Relaxed structures from a DFT study of an adatom of Pt on free-standing monolayer 2H-MoSe2

They can include metastable forms and reference structures, such as a clean host or a free molecule. Learned potentials proposed many of the starting structures, and made any amorphous part.

A slab (Mo36PtSe72, charge -2), relaxed in HSE06:
109
Lattice="19.6876 0 0 -9.8438 17.05 0 0 0 19" pbc="T T F"
Se 6.556 1.891 7.034
Se 9.844 1.891 7.03
Se 13.131 1.891 7.034
Se -1.636 4.721 7.048
Se 1.637 4.721 7.048
Se 4.916 4.733 7.034
Se 8.201 4.735 7.028
Se 11.487 4.735 7.029
Se 14.772 4.732 7.034
Se -3.277 7.576 7.034
Se 0 7.573 7.036
Se 3.278 7.576 7.035
Se 6.559 7.579 7.03
Se 9.844 7.581 7.028
Se 13.128 7.58 7.03
Se -4.921 10.423 7.034
Se -1.64 10.42 7.033
Se 1.64 10.42 7.033
Se 4.922 10.423 7.035
Se 8.203 10.426 7.034
Se 11.485 10.426 7.034
Se -6.573 13.272 7.048
Se -3.285 13.263 7.036
Se 0 13.26 7.033
Se 3.286 13.263 7.036
Se 6.573 13.272 7.048
Se -4.936 16.106 7.047
Se -1.644 16.1 7.034
Se 1.644 16.1 7.034
Se 4.937 16.107 7.048
Se 0 1.868 7.081
Se 3.271 1.889 7.055
Se 16.417 1.888 7.056
Se 9.844 13.273 7.055
Se -8.226 16.116 7.081
Se 8.226 16.116 7.081
Mo 6.565 -0.001 8.686
Mo 13.123 -0.001 8.686
Mo -1.636 2.841 8.707
Mo 1.636 2.841 8.708
Mo 4.929 2.846 8.684
Mo 8.204 2.84 8.678
Mo 11.484 2.84 8.678
Mo 14.758 2.846 8.684
Mo -3.282 5.686 8.686
Mo 0 5.687 8.693
Mo 3.282 5.686 8.686
Mo 6.562 5.684 8.678
Mo 9.844 5.683 8.675
Mo 13.126 5.684 8.678
Mo -4.92 8.526 8.68
Mo -1.639 8.528 8.683
Mo 1.639 8.528 8.684
Mo 4.92 8.526 8.681
Mo 8.202 8.525 8.678
Mo 11.486 8.525 8.678
Mo -6.56 11.365 8.686
Mo -3.278 11.367 8.683
Mo 0 11.367 8.682
Mo 3.278 11.367 8.684
Mo 6.561 11.365 8.686
Mo 9.844 11.358 8.684
Mo -8.202 14.213 8.707
Mo -4.918 14.206 8.693
Mo -1.639 14.205 8.683
Mo 1.639 14.205 8.684
Mo 4.919 14.206 8.693
Mo 8.201 14.212 8.707
Mo -6.565 17.046 8.707
Mo 0 17.047 8.681
Mo 6.566 17.046 8.708
Mo 0 0 8.755
Se 6.564 1.896 10.332
Se 9.844 1.894 10.328
Se 13.123 1.896 10.333
Se -1.64 4.745 10.347
Se 1.64 4.745 10.347
Se 4.925 4.736 10.333
Se 8.204 4.736 10.325
Se 11.484 4.737 10.325
Se 14.763 4.736 10.333
Se -3.28 7.58 10.332
Se 0 7.582 10.337
Se 3.28 7.58 10.332
Se 6.563 7.578 10.328
Se 9.844 7.577 10.325
Se 13.125 7.578 10.328
Se -4.919 10.419 10.332
Se -1.639 10.42 10.333
Se 1.639 10.42 10.333
Se 4.92 10.419 10.332
Se 8.204 10.417 10.333
Se 11.484 10.417 10.332
Se -6.554 13.257 10.347
Se -3.278 13.259 10.337
Se 0 13.259 10.333
Se 3.278 13.259 10.337
Se 6.555 13.257 10.347
Se -4.914 16.098 10.347
Se -1.639 16.101 10.332
Se 1.64 16.101 10.332
Se 4.915 16.098 10.347
Se 3.291 1.9 10.358
Se 16.397 1.9 10.359
Se 9.844 13.25 10.358
Se 0 1.931 10.471
Se -8.171 16.084 10.47
Se 8.171 16.084 10.471
Pt 0.001 0 11.972

A slab (Mo36PtSe72, charge -2), relaxed in HSE06:
109
Lattice="19.6876 0 0 -9.8438 17.05 0 0 0 19" pbc="T T F"
Se 3.283 1.883 6.95
Se 13.123 1.883 6.948
Se 1.632 4.743 6.949
Se 4.917 4.733 6.95
Se 8.203 4.731 6.946
Se 11.49 4.733 6.949
Se 14.775 4.744 6.948
Se 6.558 7.58 6.947
Se 9.848 7.58 6.947
Se -0.026 1.878 7.008
Se 6.563 1.884 6.953
Se 9.843 1.884 6.953
Se 16.433 1.878 7.009
Se -1.64 4.702 7.005
Se -3.273 7.569 6.974
Se -0.008 7.57 6.973
Se 3.273 7.584 6.954
Se 13.134 7.584 6.954
Se -4.915 10.423 6.967
Se -1.64 10.419 6.973
Se 1.634 10.423 6.967
Se 4.913 10.424 6.955
Se 8.203 10.426 6.951
Se 11.494 10.424 6.954
Se -6.566 13.272 6.973
Se -3.281 13.261 6.973
Se 0 13.26 6.973
Se 3.284 13.271 6.974
Se 6.553 13.265 6.951
Se 9.854 13.265 6.951
Se -8.232 16.119 7.005
Se -4.933 16.099 6.973
Se -1.641 16.095 6.967
Se 1.651 16.099 6.973
Se 4.951 16.118 7.004
Se 8.203 16.133 7.009
Mo 3.28 0.006 8.625
Mo 13.126 0.006 8.624
Mo 1.654 2.85 8.574
Mo 4.926 2.837 8.597
Mo 8.203 2.838 8.599
Mo 11.481 2.836 8.597
Mo 14.751 2.851 8.573
Mo 0.005 5.678 8.625
Mo 3.279 5.688 8.598
Mo 6.563 5.683 8.593
Mo 9.844 5.683 8.593
Mo 13.128 5.688 8.597
Mo 16.402 5.678 8.625
Mo -4.92 8.526 8.613
Mo -1.64 8.528 8.624
Mo 1.638 8.527 8.613
Mo 4.919 8.527 8.601
Mo 8.203 8.525 8.594
Mo 11.487 8.526 8.6
Mo -6.56 11.367 8.613
Mo -3.279 11.367 8.622
Mo -0.002 11.368 8.622
Mo 3.278 11.368 8.613
Mo 6.557 11.366 8.599
Mo 9.85 11.366 8.599
Mo -4.919 14.206 8.623
Mo -1.641 14.206 8.622
Mo 1.637 14.206 8.623
Mo 4.928 14.206 8.626
Mo 8.203 14.193 8.576
Mo 11.478 14.206 8.626
Mo -3.281 17.047 8.612
Mo -0.001 17.047 8.612
Mo 16.426 0.01 8.693
Mo 19.668 0.011 8.694
Mo 18.049 2.817 8.694
Se 4.921 4.735 10.241
Se 8.203 4.738 10.243
Se 11.485 4.735 10.24
Se 6.565 7.576 10.244
Se 9.842 7.576 10.244
Se 8.203 10.42 10.242
Se 3.275 1.911 10.258
Se 6.561 1.897 10.254
Se 9.845 1.897 10.254
Se 13.132 1.91 10.257
Se -1.64 4.749 10.297
Se 1.651 4.722 10.258
Se 14.756 4.721 10.258
Se -3.285 7.574 10.268
Se 0.004 7.575 10.268
Se 3.283 7.575 10.254
Se 13.123 7.575 10.254
Se -4.925 10.418 10.265
Se -1.641 10.42 10.275
Se 1.643 10.417 10.265
Se 4.925 10.419 10.255
Se 11.482 10.419 10.254
Se -6.567 13.259 10.268
Se -3.28 13.26 10.274
Se -0.001 13.26 10.274
Se 3.285 13.259 10.268
Se 6.579 13.259 10.259
Se 9.827 13.258 10.259
Se -8.19 16.095 10.298
Se -4.922 16.107 10.268
Se -1.641 16.106 10.264
Se 1.641 16.107 10.267
Se 4.909 16.095 10.298
Se -0.018 1.882 10.408
Se 16.424 1.883 10.405
Se 8.203 16.124 10.408
Pt 18.047 0.952 12.054

A slab (Mo36PtSe72, charge -1, net moment 1 μB), relaxed in HSE06:
109
Lattice="19.6876 0 0 -9.8438 17.05 0 0 0 19" pbc="T T F"
Se -0.012 1.887 7.031
Se 3.285 1.887 6.991
Se 6.564 1.888 6.992
Se 9.843 1.888 6.992
Se 13.121 1.887 6.991
Se 16.418 1.887 7.031
Se -1.64 4.719 7.024
Se 1.636 4.743 6.991
Se 4.919 4.734 6.99
Se 8.203 4.733 6.988
Se 11.488 4.734 6.99
Se 14.771 4.743 6.991
Se -3.276 7.573 7.006
Se -0.005 7.573 7.006
Se 3.277 7.582 6.992
Se 6.56 7.579 6.988
Se 9.846 7.579 6.988
Se 13.13 7.582 6.993
Se -4.918 10.421 7.001
Se -1.641 10.419 7.005
Se 1.637 10.421 7.001
Se 4.916 10.421 6.992
Se 8.203 10.423 6.99
Se 11.491 10.421 6.993
Se -6.564 13.268 7.006
Se -3.281 13.261 7.005
Se 0 13.261 7.005
Se 3.283 13.267 7.005
Se 6.554 13.262 6.991
Se 9.852 13.262 6.992
Se -8.218 16.111 7.024
Se -4.928 16.101 7.006
Se -1.641 16.098 7.001
Se 1.647 16.101 7.005
Se 4.937 16.111 7.024
Se 8.203 16.116 7.031
Mo 6.563 -0.002 8.648
Mo 9.843 -0.002 8.648
Mo 4.927 2.839 8.639
Mo 8.203 2.84 8.64
Mo 11.48 2.839 8.639
Mo 1.657 2.851 8.627
Mo 14.749 2.851 8.627
Mo 3.281 5.688 8.639
Mo 6.563 5.684 8.636
Mo 9.844 5.683 8.636
Mo 13.125 5.689 8.639
Mo -4.921 8.526 8.649
Mo 1.64 8.526 8.649
Mo 4.921 8.526 8.64
Mo 8.203 8.524 8.636
Mo 11.486 8.526 8.64
Mo -6.561 11.367 8.649
Mo 3.28 11.367 8.648
Mo 6.558 11.364 8.639
Mo 9.849 11.364 8.64
Mo 8.203 14.189 8.627
Mo 3.28 0.001 8.658
Mo 13.126 0.001 8.658
Mo 16.413 0.004 8.696
Mo 19.681 0.004 8.696
Mo 18.047 2.833 8.696
Mo -3.282 5.682 8.659
Mo 0.001 5.682 8.659
Mo -1.64 8.527 8.655
Mo -3.28 11.367 8.654
Mo -0.001 11.367 8.654
Mo -8.205 14.209 8.659
Mo -4.92 14.207 8.655
Mo -1.641 14.207 8.654
Mo 1.639 14.207 8.655
Mo 4.923 14.208 8.658
Se 3.284 1.903 10.296
Se 6.563 1.897 10.293
Se 9.843 1.897 10.293
Se 13.123 1.903 10.296
Se -1.64 4.744 10.322
Se 1.649 4.733 10.297
Se 4.923 4.737 10.285
Se 8.203 4.738 10.286
Se 11.483 4.737 10.285
Se 14.757 4.733 10.296
Se -3.283 7.578 10.303
Se 0.003 7.578 10.303
Se 3.284 7.577 10.293
Se 6.564 7.577 10.286
Se 9.843 7.577 10.286
Se 13.123 7.577 10.293
Se -4.923 10.419 10.3
Se -1.64 10.42 10.305
Se 1.642 10.418 10.3
Se 4.924 10.418 10.293
Se 8.203 10.418 10.285
Se 11.483 10.418 10.293
Se -6.563 13.259 10.303
Se -3.28 13.261 10.305
Se -0.001 13.261 10.305
Se 3.282 13.258 10.303
Se 6.569 13.255 10.296
Se 9.837 13.255 10.296
Se -8.196 16.098 10.322
Se -4.92 16.104 10.303
Se -1.641 16.104 10.299
Se 1.639 16.104 10.303
Se 4.915 16.098 10.321
Se -0.005 1.891 10.386
Se 16.411 1.891 10.385
Se 8.203 16.109 10.385
Pt 18.048 0.95 12.012

A slab (Mo36PtSe72, charge +2), relaxed in rev-vdW-DF2:
109
Lattice="19.8217 0 0 -9.9108 17.1661 0 0 0 19" pbc="T T F"
Se 3.301 1.907 7.222
Se 6.602 1.911 7.185
Se 9.911 1.91 7.169
Se 13.221 1.911 7.184
Se 16.522 1.906 7.221
Se -1.649 4.751 7.21
Se 1.65 4.751 7.21
Se 4.956 4.764 7.185
Se 8.26 4.77 7.166
Se 11.563 4.77 7.165
Se 14.867 4.764 7.184
Se -3.302 7.627 7.169
Se 0.001 7.62 7.178
Se 3.303 7.627 7.17
Se 6.609 7.63 7.169
Se 9.911 7.631 7.165
Se 13.214 7.63 7.168
Se -4.957 10.495 7.169
Se -1.652 10.491 7.169
Se 1.653 10.491 7.169
Se 4.958 10.495 7.17
Se 8.265 10.496 7.184
Se 11.558 10.496 7.184
Se -6.621 13.364 7.209
Se -3.312 13.358 7.178
Se 0.001 13.354 7.169
Se 3.314 13.358 7.179
Se 6.622 13.364 7.21
Se 9.911 13.359 7.222
Se -4.972 16.221 7.21
Se -1.654 16.214 7.169
Se 1.655 16.214 7.169
Se 4.973 16.221 7.21
Se 0.001 1.864 7.314
Se -8.297 16.237 7.313
Se 8.299 16.236 7.313
Mo 9.911 0 8.843
Mo 8.263 2.868 8.847
Mo 11.56 2.868 8.847
Mo 6.615 5.724 8.847
Mo 9.911 5.724 8.841
Mo 13.208 5.724 8.846
Mo -4.953 8.586 8.842
Mo -1.653 8.584 8.847
Mo 1.654 8.584 8.847
Mo 4.955 8.586 8.843
Mo 8.262 8.579 8.847
Mo 11.561 8.579 8.847
Mo -3.303 11.444 8.847
Mo 0.001 11.446 8.843
Mo 3.304 11.444 8.847
Mo -1.651 14.307 8.847
Mo 1.652 14.307 8.847
Mo 3.326 0.024 8.92
Mo 6.623 0.003 8.86
Mo 13.199 0.004 8.86
Mo 16.497 0.024 8.92
Mo 1.684 2.869 8.921
Mo 4.962 2.867 8.878
Mo 14.861 2.867 8.877
Mo 18.139 2.868 8.92
Mo -3.312 5.735 8.86
Mo 0.001 5.731 8.875
Mo 3.314 5.735 8.861
Mo -6.601 11.432 8.86
Mo 6.602 11.431 8.86
Mo 9.912 11.439 8.877
Mo -4.948 14.303 8.874
Mo 4.95 14.303 8.875
Mo 8.267 14.277 8.92
Mo 11.556 14.277 8.92
Mo 0 0.002 9.024
Se 6.63 1.913 10.536
Se 9.912 1.909 10.519
Se 13.193 1.913 10.535
Se 4.972 4.787 10.536
Se 8.266 4.773 10.522
Se 11.557 4.773 10.522
Se 14.851 4.788 10.535
Se -3.308 7.645 10.527
Se 0 7.649 10.533
Se 3.309 7.645 10.527
Se 6.608 7.631 10.52
Se 9.912 7.625 10.522
Se 13.216 7.631 10.519
Se -4.945 10.481 10.527
Se -1.649 10.493 10.52
Se 1.65 10.493 10.52
Se 4.946 10.481 10.527
Se 8.253 10.47 10.535
Se 11.571 10.471 10.535
Se -3.287 13.343 10.532
Se 3.289 13.343 10.532
Se 0.001 13.351 10.52
Se -1.636 16.21 10.527
Se 1.637 16.21 10.527
Se 3.34 1.928 10.59
Se 16.483 1.929 10.59
Se -1.675 4.816 10.556
Se 1.676 4.817 10.556
Se -6.577 13.309 10.556
Se 6.578 13.309 10.556
Se 9.912 13.313 10.589
Se -4.902 16.21 10.556
Se 4.903 16.211 10.556
Se 0 2.122 10.679
Se -8.074 16.108 10.677
Se 8.074 16.108 10.678
Pt 0 0.002 11.835

A slab (Mo36PtSe72, charge +1, net moment 1 μB), relaxed in rev-vdW-DF2:
109
Lattice="19.8217 0 0 -9.9108 17.1661 0 0 0 19" pbc="T T F"
Se 3.303 1.905 7.223
Se 6.603 1.91 7.19
Se 9.912 1.91 7.174
Se 13.223 1.91 7.189
Se 16.526 1.904 7.226
Se 1.652 4.749 7.212
Se -1.649 4.751 7.211
Se 4.957 4.763 7.188
Se 8.263 4.77 7.173
Se 11.564 4.768 7.172
Se 14.867 4.763 7.188
Se -3.303 7.626 7.175
Se -0.001 7.62 7.182
Se 3.305 7.627 7.173
Se 6.611 7.63 7.173
Se 9.912 7.633 7.173
Se 13.214 7.631 7.174
Se -4.959 10.494 7.177
Se -1.653 10.491 7.174
Se 1.652 10.488 7.172
Se 4.957 10.493 7.173
Se 8.267 10.498 7.191
Se 11.558 10.496 7.192
Se -6.619 13.362 7.214
Se -3.313 13.356 7.186
Se -0.002 13.353 7.174
Se 3.313 13.357 7.183
Se 6.618 13.359 7.208
Se 9.912 13.362 7.233
Se -4.972 16.22 7.216
Se -1.654 16.213 7.176
Se 1.654 16.212 7.174
Se 4.968 16.218 7.208
Se 0.001 1.864 7.318
Se -8.295 16.233 7.32
Se 8.299 16.235 7.317
Mo 9.913 0 8.847
Mo 9.914 5.725 8.846
Mo -4.954 8.584 8.847
Mo -1.653 8.584 8.849
Mo 1.653 8.582 8.848
Mo 4.957 8.585 8.845
Mo 0.001 11.445 8.845
Mo 3.302 11.442 8.848
Mo 1.65 14.304 8.849
Mo 3.327 0.027 8.922
Mo 6.623 0.002 8.864
Mo 13.2 0 8.861
Mo 16.489 0.014 8.917
Mo 1.688 2.866 8.921
Mo 4.963 2.866 8.88
Mo 8.263 2.867 8.851
Mo 11.561 2.864 8.85
Mo 14.862 2.867 8.879
Mo 18.143 2.873 8.922
Mo 0.001 5.729 8.875
Mo 3.314 5.734 8.861
Mo 6.615 5.724 8.85
Mo 13.21 5.725 8.851
Mo 16.51 5.731 8.861
Mo 8.261 8.581 8.852
Mo 11.563 8.579 8.853
Mo -6.602 11.433 8.866
Mo -3.303 11.442 8.852
Mo 6.6 11.432 8.862
Mo 9.913 11.439 8.883
Mo -4.95 14.302 8.88
Mo -1.652 14.306 8.852
Mo 4.952 14.303 8.875
Mo 8.252 14.275 8.92
Mo 11.565 14.276 8.926
Mo 0.004 0.003 9.027
Se 6.63 1.912 10.537
Se 9.912 1.908 10.522
Se 13.197 1.91 10.535
Se 4.971 4.787 10.536
Se 8.267 4.773 10.524
Se 11.559 4.77 10.524
Se 14.853 4.785 10.536
Se -3.307 7.642 10.527
Se 0 7.647 10.532
Se 3.31 7.644 10.526
Se 6.608 7.63 10.522
Se 9.911 7.626 10.525
Se 13.216 7.63 10.524
Se -4.945 10.479 10.53
Se -1.647 10.492 10.522
Se 1.65 10.49 10.521
Se 4.944 10.48 10.527
Se 8.252 10.474 10.538
Se 11.57 10.471 10.54
Se -3.288 13.342 10.536
Se 0 13.349 10.522
Se 3.289 13.343 10.53
Se -1.635 16.21 10.529
Se 1.639 16.208 10.528
Se 3.34 1.929 10.592
Se 16.486 1.922 10.585
Se -1.673 4.817 10.557
Se 1.677 4.814 10.554
Se -6.574 13.308 10.563
Se 6.574 13.309 10.56
Se 9.907 13.32 10.586
Se -4.903 16.211 10.558
Se 4.903 16.207 10.557
Se 0.004 2.125 10.682
Se -8.068 16.108 10.683
Se 8.079 16.112 10.669
Pt 0.01 0.009 11.828

A slab (Mo36PtSe72), relaxed in rev-vdW-DF2:
109
Lattice="19.8217 0 0 -9.9108 17.1661 0 0 0 19" pbc="T T F"
Se 3.294 1.902 7.235
Se 6.599 1.909 7.194
Se 9.911 1.91 7.179
Se 13.223 1.909 7.194
Se 16.528 1.902 7.234
Se -1.65 4.755 7.211
Se 1.65 4.755 7.212
Se 4.953 4.76 7.194
Se 8.258 4.768 7.179
Se 11.564 4.768 7.179
Se 14.869 4.76 7.194
Se -3.303 7.627 7.178
Se 0 7.62 7.187
Se 3.303 7.627 7.178
Se 6.609 7.628 7.179
Se 9.911 7.631 7.18
Se 13.212 7.628 7.179
Se -4.958 10.492 7.178
Se -1.653 10.49 7.175
Se 1.653 10.49 7.175
Se 4.958 10.492 7.179
Se 8.265 10.497 7.194
Se 11.557 10.497 7.194
Se -6.618 13.36 7.212
Se -3.312 13.356 7.187
Se 0 13.352 7.175
Se 3.312 13.356 7.187
Se 6.618 13.36 7.212
Se 9.911 13.363 7.235
Se -4.968 16.218 7.212
Se -1.654 16.214 7.178
Se 1.654 16.214 7.178
Se 4.968 16.217 7.211
Se 0 1.864 7.326
Se -8.296 16.234 7.326
Se 8.296 16.234 7.326
Mo 9.911 0 8.849
Mo -4.955 8.583 8.849
Mo 4.955 8.583 8.849
Mo 0 11.444 8.846
Mo 3.336 0.01 8.923
Mo 6.62 -0.001 8.864
Mo 13.202 -0.001 8.864
Mo 16.485 0.01 8.922
Mo 1.677 2.884 8.923
Mo 4.96 2.864 8.884
Mo 8.261 2.863 8.855
Mo 11.56 2.863 8.855
Mo 14.861 2.864 8.883
Mo 18.145 2.884 8.922
Mo -3.309 5.733 8.864
Mo 0 5.728 8.878
Mo 3.309 5.733 8.864
Mo 6.61 5.724 8.855
Mo 9.911 5.722 8.851
Mo 13.212 5.723 8.855
Mo -1.653 8.586 8.851
Mo 1.653 8.586 8.851
Mo 8.259 8.58 8.855
Mo 11.563 8.58 8.855
Mo -6.6 11.434 8.864
Mo -3.302 11.442 8.851
Mo 3.302 11.442 8.851
Mo 6.6 11.434 8.864
Mo 9.911 11.439 8.884
Mo -4.95 14.302 8.878
Mo -1.649 14.305 8.851
Mo 1.649 14.305 8.851
Mo 4.95 14.302 8.878
Mo 8.251 14.272 8.923
Mo 11.571 14.272 8.923
Mo 0 0 9.039
Se 6.625 1.909 10.539
Se 9.911 1.906 10.525
Se 13.196 1.909 10.538
Se 4.966 4.783 10.539
Se 8.263 4.77 10.526
Se 11.559 4.77 10.525
Se 14.856 4.783 10.538
Se -3.307 7.644 10.528
Se 0 7.648 10.531
Se 3.307 7.644 10.528
Se 6.606 7.63 10.525
Se 9.911 7.625 10.526
Se 13.215 7.63 10.525
Se -4.945 10.48 10.528
Se -1.649 10.492 10.522
Se 1.649 10.492 10.522
Se 4.945 10.48 10.528
Se 8.251 10.474 10.539
Se 11.571 10.474 10.539
Se -3.288 13.342 10.532
Se 0 13.348 10.522
Se 3.288 13.342 10.531
Se -1.638 16.208 10.528
Se 1.638 16.208 10.528
Se 3.329 1.922 10.585
Se 16.492 1.922 10.585
Se -1.672 4.819 10.561
Se 1.672 4.819 10.561
Se -6.574 13.309 10.561
Se 6.574 13.309 10.561
Se 9.911 13.322 10.585
Se -4.902 16.204 10.561
Se 4.902 16.205 10.561
Se 0 2.119 10.68
Se -8.075 16.107 10.68
Se 8.075 16.107 10.68
Pt 0 0 11.825

A slab (Mo36PtSe72, charge -1, net moment 1 μB), relaxed in rev-vdW-DF2:
109
Lattice="19.8217 0 0 -9.9108 17.1661 0 0 0 19" pbc="T T F"
Se 6.599 1.906 7.124
Se 9.911 1.907 7.113
Se 13.223 1.906 7.124
Se -1.648 4.755 7.139
Se 1.648 4.755 7.139
Se 4.951 4.762 7.124
Se 8.257 4.767 7.113
Se 11.565 4.767 7.113
Se 14.871 4.762 7.123
Se -3.302 7.628 7.114
Se 0 7.622 7.121
Se 3.301 7.627 7.115
Se 6.606 7.629 7.113
Se 9.911 7.631 7.113
Se 13.215 7.63 7.113
Se -4.956 10.493 7.114
Se -1.652 10.491 7.112
Se 1.651 10.49 7.112
Se 4.955 10.493 7.115
Se 8.262 10.498 7.123
Se 11.559 10.498 7.123
Se -6.617 13.361 7.139
Se -3.31 13.355 7.121
Se 0 13.351 7.112
Se 3.31 13.355 7.121
Se 6.616 13.361 7.138
Se -4.969 16.216 7.139
Se -1.654 16.212 7.115
Se 1.655 16.212 7.114
Se 4.969 16.216 7.139
Se 0 1.865 7.233
Se 3.293 1.901 7.157
Se 16.529 1.901 7.156
Se 9.911 13.364 7.156
Se -8.296 16.233 7.232
Se 8.295 16.234 7.232
Mo 3.325 0.003 8.839
Mo 16.497 0.004 8.839
Mo 1.666 2.878 8.839
Mo 4.96 2.863 8.805
Mo 8.261 2.86 8.787
Mo 11.562 2.861 8.787
Mo 14.862 2.864 8.805
Mo 18.156 2.878 8.839
Mo -3.306 5.731 8.795
Mo 0 5.727 8.807
Mo 3.306 5.731 8.796
Mo 6.608 5.723 8.787
Mo 9.911 5.722 8.783
Mo 13.214 5.724 8.786
Mo -4.954 8.584 8.784
Mo -1.652 8.587 8.787
Mo 1.651 8.587 8.787
Mo 4.954 8.584 8.784
Mo 8.258 8.582 8.786
Mo 11.563 8.582 8.786
Mo -6.601 11.437 8.795
Mo -3.301 11.443 8.787
Mo 0 11.444 8.784
Mo 3.3 11.443 8.787
Mo 6.601 11.438 8.795
Mo 9.911 11.439 8.805
Mo -4.95 14.302 8.807
Mo -1.649 14.303 8.787
Mo 1.649 14.303 8.787
Mo 4.951 14.302 8.807
Mo 8.25 14.284 8.839
Mo 11.57 14.284 8.839
Mo -3.295 17.164 8.795
Mo 0 17.164 8.785
Mo 3.295 17.164 8.795
Mo 0 0 8.947
Se 3.322 1.918 10.507
Se 6.618 1.908 10.468
Se 9.911 1.906 10.458
Se 13.205 1.909 10.467
Se 16.5 1.918 10.507
Se -1.663 4.804 10.489
Se 1.663 4.803 10.489
Se 4.961 4.777 10.467
Se 8.261 4.769 10.456
Se 11.561 4.77 10.456
Se 14.86 4.777 10.467
Se -3.305 7.639 10.461
Se 0 7.642 10.465
Se 3.304 7.639 10.461
Se 6.606 7.63 10.458
Se 9.911 7.627 10.456
Se 13.215 7.63 10.457
Se -4.948 10.485 10.461
Se -1.649 10.492 10.459
Se 1.649 10.492 10.459
Se 4.947 10.485 10.461
Se 8.255 10.481 10.467
Se 11.567 10.481 10.467
Se -6.582 13.324 10.489
Se -3.292 13.345 10.465
Se 0 13.348 10.459
Se 3.292 13.345 10.465
Se 6.582 13.324 10.489
Se 9.911 13.33 10.506
Se -4.92 16.205 10.489
Se -1.643 16.209 10.461
Se 1.643 16.209 10.462
Se 4.92 16.205 10.488
Se 0 2.061 10.612
Se -8.127 16.135 10.612
Se 8.126 16.135 10.611
Pt 0 0.001 11.888

A slab (Mo36PtSe72, charge -2), relaxed in rev-vdW-DF2:
109
Lattice="19.8217 0 0 -9.9108 17.1661 0 0 0 19" pbc="T T F"
Se 3.303 1.896 6.928
Se 6.608 1.896 6.929
Se 9.911 1.896 6.929
Se 13.215 1.896 6.927
Se 1.642 4.774 6.928
Se 4.949 4.764 6.924
Se 8.259 4.763 6.92
Se 11.57 4.764 6.924
Se 14.877 4.774 6.927
Se 3.294 7.635 6.929
Se 6.603 7.632 6.92
Se 9.915 7.632 6.92
Se 13.224 7.635 6.929
Se -4.949 10.494 6.943
Se -1.652 10.491 6.948
Se 1.645 10.494 6.943
Se 4.946 10.496 6.929
Se 8.259 10.498 6.924
Se 11.572 10.496 6.929
Se -3.303 13.351 6.949
Se -0.001 13.351 6.948
Se 6.597 13.357 6.928
Se 9.921 13.358 6.928
Se -1.652 16.205 6.943
Se -0.026 1.892 6.986
Se 16.544 1.893 6.987
Se -1.651 4.733 6.98
Se -3.294 7.619 6.95
Se -0.009 7.619 6.95
Se -6.611 13.365 6.95
Se 3.308 13.365 6.95
Se -8.289 16.23 6.981
Se -4.969 16.209 6.95
Se 1.665 16.209 6.95
Se 4.986 16.23 6.981
Se 8.259 16.242 6.986
Mo 3.3 0.007 8.626
Mo 13.218 0.007 8.625
Mo 1.664 2.868 8.577
Mo 4.959 2.856 8.596
Mo 8.259 2.857 8.596
Mo 11.559 2.855 8.596
Mo 14.853 2.868 8.576
Mo 0.004 5.716 8.626
Mo 3.301 5.728 8.596
Mo 6.607 5.722 8.589
Mo 9.911 5.722 8.589
Mo 13.218 5.728 8.596
Mo 16.514 5.716 8.625
Mo -4.952 8.584 8.611
Mo -1.652 8.588 8.622
Mo 1.649 8.584 8.611
Mo 4.952 8.585 8.596
Mo 8.259 8.583 8.589
Mo 11.566 8.585 8.596
Mo -6.604 11.446 8.611
Mo -3.301 11.446 8.62
Mo -0.002 11.445 8.62
Mo 3.301 11.446 8.611
Mo 6.601 11.444 8.596
Mo 9.918 11.444 8.596
Mo -4.951 14.303 8.622
Mo -1.652 14.302 8.62
Mo 1.648 14.303 8.622
Mo 4.963 14.304 8.626
Mo 8.259 14.291 8.577
Mo 11.555 14.305 8.626
Mo -3.304 17.163 8.611
Mo 0 17.163 8.611
Mo 16.538 0.012 8.693
Mo 19.802 0.012 8.693
Mo 18.17 2.838 8.693
Se 3.299 1.922 10.281
Se 6.606 1.911 10.274
Se 9.912 1.911 10.274
Se 13.219 1.922 10.281
Se -1.652 4.779 10.325
Se 1.662 4.757 10.281
Se 4.956 4.769 10.26
Se 8.259 4.771 10.262
Se 11.562 4.769 10.26
Se 14.856 4.757 10.28
Se -3.306 7.627 10.289
Se 0.003 7.627 10.29
Se 3.306 7.627 10.274
Se 6.61 7.628 10.262
Se 9.908 7.628 10.262
Se 13.212 7.627 10.274
Se -4.958 10.489 10.285
Se -1.652 10.493 10.296
Se 1.655 10.489 10.285
Se 4.959 10.49 10.274
Se 8.259 10.49 10.26
Se 11.56 10.49 10.274
Se 6.622 13.348 10.281
Se 9.896 13.348 10.281
Se -6.611 13.35 10.29
Se -3.301 13.35 10.296
Se -0.002 13.35 10.296
Se 3.307 13.35 10.289
Se -8.249 16.207 10.325
Se -4.956 16.216 10.29
Se -1.652 16.215 10.285
Se 1.653 16.216 10.289
Se 4.946 16.207 10.325
Se -0.006 1.904 10.422
Se 16.524 1.904 10.423
Se 8.259 16.22 10.422
Pt 18.171 0.957 12.08
